Relaxed structures: monolayer PtTe2 on V(100)

The learned potential PET-MAD placed the sheet on the contact. DFT then relaxed the sheet and the contact's outer planes.

The sheet on a slab of the contact (Pt10Te20V90), relaxed in r2SCAN+rVV10:
120
Lattice="0 6.8565 0 -19.793 0 0 0 0 26.5213" pbc="T T F"
V -15.175 0.686 7.078
V -8.577 0.686 7.078
V -1.979 0.686 7.078
V -19.133 2.057 7.078
V -12.536 2.057 7.078
V -5.938 2.057 7.078
V -16.494 3.428 7.078
V -9.897 3.428 7.078
V -3.299 3.428 7.078
V -13.855 4.8 7.078
V -7.257 4.8 7.078
V -0.66 4.8 7.078
V -17.814 6.171 7.078
V -11.216 6.171 7.078
V -4.618 6.171 7.078
V -13.195 0 8.351
V -6.598 0 8.351
V 0 0 8.351
V -17.154 1.371 8.351
V -10.556 1.371 8.351
V -3.959 1.371 8.351
V -14.515 2.743 8.351
V -7.917 2.743 8.351
V -1.319 2.743 8.351
V -18.473 4.114 8.351
V -11.876 4.114 8.351
V -5.278 4.114 8.351
V -15.834 5.485 8.351
V -9.237 5.485 8.351
V -2.639 5.485 8.351
V -15.175 0.686 9.823
V -8.577 0.686 9.823
V -1.979 0.686 9.823
V -19.133 2.057 9.823
V -12.536 2.057 9.823
V -5.938 2.057 9.823
V -16.494 3.428 9.823
V -9.897 3.428 9.823
V -3.299 3.428 9.823
V -13.855 4.8 9.823
V -7.257 4.8 9.823
V -0.66 4.8 9.823
V -17.814 6.171 9.823
V -11.216 6.171 9.823
V -4.618 6.171 9.823
V -13.195 0 11.352
V -6.598 0 11.352
V 0 0 11.352
V -17.154 1.371 11.352
V -10.556 1.371 11.352
V -3.959 1.371 11.352
V -14.515 2.743 11.352
V -7.917 2.743 11.352
V -1.319 2.743 11.352
V -18.473 4.114 11.352
V -11.876 4.114 11.352
V -5.278 4.114 11.352
V -15.834 5.485 11.352
V -9.237 5.485 11.352
V -2.639 5.485 11.352
V -2.027 0.665 12.735
V -7.241 4.863 12.708
V -15.192 0.665 12.791
V -8.567 0.723 12.762
V -12.514 2.031 12.8
V -19.182 2.067 12.79
V -5.847 2.105 12.835
V -9.844 3.438 12.799
V -3.382 3.405 12.839
V -16.528 3.463 12.797
V -13.857 4.811 12.798
V -0.696 4.79 12.774
V -4.596 6.131 12.761
V -17.876 6.155 12.823
V -11.181 6.19 12.823
V -17.216 1.359 14.045
V -14.508 2.695 14.036
V -11.833 4.153 14.045
V -6.498 0.157 14.073
V -1.422 2.703 14.07
V -7.781 2.844 14.075
V -2.648 5.421 14.169
V -0.368 0.105 14.275
V -10.403 1.415 14.29
V -18.666 4.1 14.3
V -8.924 5.411 14.294
V -15.769 5.555 14.311
V -13.276 6.832 14.278
V -3.926 0.855 14.443
V -5.597 4.577 14.474
Pt -8.345 0.873 15.695
Te -3.617 3.235 15.689
Te -11.076 6.01 15.731
Te -12.558 2.362 15.792
Te -16.418 3.211 15.775
Te -18.039 6.395 15.797
Te -0.233 2.861 16.449
Te -5.792 6.708 16.549
Te -8.125 3.543 16.573
Te -2.081 6.362 16.605
Te -14.437 6.106 16.844
Pt -5.874 4.315 17.568
Pt -19.762 0.602 17.881
Pt -12.356 0.638 17.882
Pt -18.002 3.736 17.902
Pt -3.877 0.875 18.014
Pt -2.049 4.059 17.987
Pt -9.808 4.414 18.354
Te -8.604 6.823 18.378
Pt -13.962 4.099 18.503
Pt -15.994 0.361 18.673
Te -10.48 1.99 19.2
Te -5.582 2.395 19.335
Te -19.751 5.173 19.267
Te -1.901 1.807 19.395
Te -4.122 4.952 19.401
Te -16.276 4.756 19.507
Te -11.912 5.362 19.487
Te -17.989 1.626 19.581
Te -14.036 1.799 19.582

The sheet on a slab of the contact (Pt10Te20V105), relaxed in r2SCAN+rVV10:
135
Lattice="0 6.8565 0 -19.793 0 0 0 0 28.0626" pbc="T T F"
V -13.195 0 7.093
V -6.598 0 7.093
V 0 0 7.093
V -17.154 1.371 7.093
V -10.556 1.371 7.093
V -3.959 1.371 7.093
V -14.515 2.743 7.093
V -7.917 2.743 7.093
V -1.319 2.743 7.093
V -18.473 4.114 7.093
V -11.876 4.114 7.093
V -5.278 4.114 7.093
V -15.834 5.485 7.093
V -9.237 5.485 7.093
V -2.639 5.485 7.093
V -15.175 0.686 8.368
V -8.577 0.686 8.368
V -1.979 0.686 8.368
V -19.133 2.057 8.368
V -12.536 2.057 8.368
V -5.938 2.057 8.368
V -16.494 3.428 8.368
V -9.897 3.428 8.368
V -3.299 3.428 8.368
V -13.855 4.8 8.368
V -7.257 4.8 8.368
V -0.66 4.8 8.368
V -17.814 6.171 8.368
V -11.216 6.171 8.368
V -4.618 6.171 8.368
V -13.195 0 9.848
V -6.598 0 9.848
V 0 0 9.848
V -17.154 1.371 9.848
V -10.556 1.371 9.848
V -3.959 1.371 9.848
V -14.515 2.743 9.848
V -7.917 2.743 9.848
V -1.319 2.743 9.848
V -18.473 4.114 9.848
V -11.876 4.114 9.848
V -5.278 4.114 9.848
V -15.834 5.485 9.848
V -9.237 5.485 9.848
V -2.639 5.485 9.848
V -15.175 0.686 11.348
V -8.577 0.686 11.348
V -1.979 0.686 11.348
V -19.133 2.057 11.348
V -12.536 2.057 11.348
V -5.938 2.057 11.348
V -16.494 3.428 11.348
V -9.897 3.428 11.348
V -3.299 3.428 11.348
V -13.855 4.8 11.348
V -7.257 4.8 11.348
V -0.66 4.8 11.348
V -17.814 6.171 11.348
V -11.216 6.171 11.348
V -4.618 6.171 11.348
V -13.195 0 12.825
V -6.598 0 12.825
V 0 0 12.825
V -17.154 1.371 12.825
V -10.556 1.371 12.825
V -3.959 1.371 12.825
V -14.515 2.743 12.825
V -7.917 2.743 12.825
V -1.319 2.743 12.825
V -18.473 4.114 12.825
V -11.876 4.114 12.825
V -5.278 4.114 12.825
V -15.834 5.485 12.825
V -9.237 5.485 12.825
V -2.639 5.485 12.825
V -19.116 2.111 14.211
V -13.921 4.776 14.244
V -15.257 0.653 14.341
V -8.635 0.731 14.272
V -1.924 0.684 14.291
V -12.563 2.037 14.269
V -5.953 2.085 14.281
V -16.47 3.374 14.254
V -9.957 3.438 14.308
V -3.266 3.451 14.304
V -7.301 4.822 14.302
V -0.655 4.829 14.267
V -4.636 6.14 14.287
V -11.26 6.159 14.281
V -17.715 6.232 14.351
V -3.93 1.386 15.481
V -18.393 4.283 15.541
V -19.652 0.092 15.612
V -9.255 5.632 15.633
V -13.278 6.792 15.607
V -6.808 0.101 15.663
V -10.828 1.272 15.727
V -14.488 2.639 15.732
V -7.894 2.836 15.655
V -1.009 2.63 15.809
V -5.419 4.095 15.752
V -12.286 4.183 15.783
V -2.496 5.5 15.756
V -17.444 1.826 15.933
V -15.74 4.81 16.079
Te -15.502 0.452 17.162
Te -3.21 3.215 17.179
Te -10.082 3.475 17.182
Pt -0.452 4.939 17.191
Te -4.663 6.453 17.199
Te -17.719 3.872 18.004
Te -8.257 6.809 18.049
Te -12.124 0.223 18.065
Te -6.707 3.373 18.145
Te -13.841 3.72 18.12
Te -0.2 0.7 18.168
Pt -17.763 1.552 19.216
Pt -4.524 4.614 19.191
Pt -10.105 1.369 19.351
Pt -15.808 4.99 19.406
Pt -6.28 1.203 19.52
Pt -13.946 1.488 19.545
Pt -11.979 4.924 19.637
Pt -2.108 1.528 19.767
Te -0.813 3.912 19.84
Pt -8.229 4.797 19.796
Te -2.726 5.975 20.63
Te -4.338 2.428 20.773
Te -15.976 2.579 20.818
Te -11.782 2.637 20.93
Te -6.002 5.929 20.938
Te -17.421 6.451 20.91
Te -10.125 6.071 21.04
Te -14.085 6.153 20.966
Te -8.572 2.571 21.133
